Relaxed surfaces of AlZnCu6 (Fm-3m)

Miller indices refer to the conventional cell with roughly a = 7.2 Å. A slab's termination, or an adsorbate's site, needn't be the most stable one. Unless it was free, the lattice is the bulk crystal's, which may come from another functional.

A (111) slab (2 Al, 12 Cu and 2 Zn atoms), relaxed in RPBE with the first 8 atoms held:
16
Lattice="5.2696 0 0 -2.6348 4.5636 0 0 0 20.5939" pbc="T T F"
Al 0 0 5.758
Cu -1.311 2.286 5.821
Cu 1.311 2.286 5.821
Cu 0 4.556 5.821
Cu 0 1.521 7.971
Zn 2.635 1.521 7.971
Cu -1.317 3.803 7.971
Cu 1.317 3.803 7.971
Cu 1.314 0.758 10.104
Cu 3.956 0.758 10.104
Al 0 3.042 10.11
Cu 2.635 3.047 10.104
Cu 2.635 0 12.219
Cu -1.317 2.282 12.219
Cu 1.317 2.282 12.219
Zn 0 0 12.405

A (111) slab with H added as an adsorbate (2 Al, 12 Cu, 1 H and 2 Zn atoms), relaxed in RPBE with the first 8 atoms held:
17
Lattice="5.2696 0 0 -2.6348 4.5636 0 0 0 20.5939" pbc="T T F"
Zn 0 0 5.673
Cu -1.316 2.282 5.858
Cu 1.316 2.282 5.858
Cu 0 4.563 5.858
Cu 1.317 0.761 7.971
Cu 3.952 0.761 7.971
Al 0 3.042 7.971
Cu 2.635 3.042 7.971
Cu 0 1.52 10.145
Zn 2.635 1.521 10.133
Cu -1.318 3.803 10.144
Cu 1.318 3.803 10.144
Cu -1.308 2.286 12.34
Cu 1.308 2.286 12.34
Cu 0 4.552 12.341
Al 2.635 4.563 12.299
H 2.635 1.52 13.19

A (111) slab with H added as an adsorbate (2 Al, 12 Cu, 1 H and 2 Zn atoms), relaxed in RPBE with the first 8 atoms held:
17
Lattice="5.2696 0 0 -2.6348 4.5636 0 0 0 20.5939" pbc="T T F"
Al 0 0 5.758
Cu -1.311 2.286 5.821
Cu 1.311 2.286 5.821
Cu 0 4.556 5.821
Cu 0 1.521 7.971
Zn 2.635 1.521 7.971
Cu -1.317 3.803 7.971
Cu 1.317 3.803 7.971
Al 0 3.042 10.097
Cu 1.318 0.761 10.184
Cu 3.952 0.761 10.184
Cu 2.635 3.042 10.184
Cu -1.309 2.287 12.327
Cu 1.309 2.287 12.327
Cu 0 4.553 12.327
Zn 0 0 12.411
H 0 3.042 13.246

A (111) slab with H added as an adsorbate (2 Al, 12 Cu, 1 H and 2 Zn atoms), relaxed in RPBE with the first 8 atoms held:
17
Lattice="5.2696 0 0 -2.6348 4.5636 0 0 0 20.5939" pbc="T T F"
Al 0 0 5.758
Cu -1.311 2.286 5.821
Cu 1.311 2.286 5.821
Cu 0 4.556 5.821
Cu 0 1.521 7.971
Zn 2.635 1.521 7.971
Cu -1.317 3.803 7.971
Cu 1.317 3.803 7.971
Cu 1.323 0.756 10.107
Cu 3.946 0.756 10.107
Cu 2.635 3.028 10.108
Al 0 3.034 10.255
Cu 2.635 0.003 12.335
Cu 1.332 2.26 12.334
Cu 3.938 2.26 12.334
Zn 2.635 4.55 12.325
H 2.635 1.507 13.269

A (111) slab with CH3 added as an adsorbate (2 Al, 1 C, 12 Cu, 3 H and 2 Zn atoms), relaxed in RPBE with the first 8 atoms held:
20
Lattice="5.2696 0 0 -2.6348 4.5636 0 0 0 20.5939" pbc="T T F"
Zn 0 0 5.673
Cu -1.316 2.282 5.858
Cu 1.316 2.282 5.858
Cu 0 4.563 5.858
Cu 1.317 0.761 7.971
Cu 3.952 0.761 7.971
Al 0 3.042 7.971
Cu 2.635 3.042 7.971
Cu -0.001 1.493 10.126
Zn 2.634 1.521 10.095
Cu -1.342 3.816 10.126
Cu 1.341 3.817 10.131
Cu -1.317 2.282 12.168
Cu 1.312 2.279 12.169
Cu -0.005 4.56 12.169
Al 2.632 4.562 12.7
C 2.611 4.55 14.746
H 0.866 0.5 15.137
H 4.35 0.5 15.121
H 2.608 3.517 15.121

A (111) slab (2 Al, 12 Cu and 2 Zn atoms), relaxed in RPBE with the first 8 atoms held:
16
Lattice="5.2696 0 0 -2.6348 4.5636 0 0 0 20.5939" pbc="T T F"
Zn 0 0 5.673
Cu -1.316 2.282 5.858
Cu 1.316 2.282 5.858
Cu 0 4.563 5.858
Cu 1.317 0.761 7.971
Cu 3.952 0.761 7.971
Al 0 3.042 7.971
Cu 2.635 3.042 7.971
Cu 0 1.516 10.136
Cu -1.322 3.805 10.136
Cu 1.322 3.805 10.136
Zn 2.635 1.521 10.171
Cu -1.308 2.287 12.301
Cu 1.308 2.287 12.301
Cu 0 4.553 12.301
Al 0 0 12.381
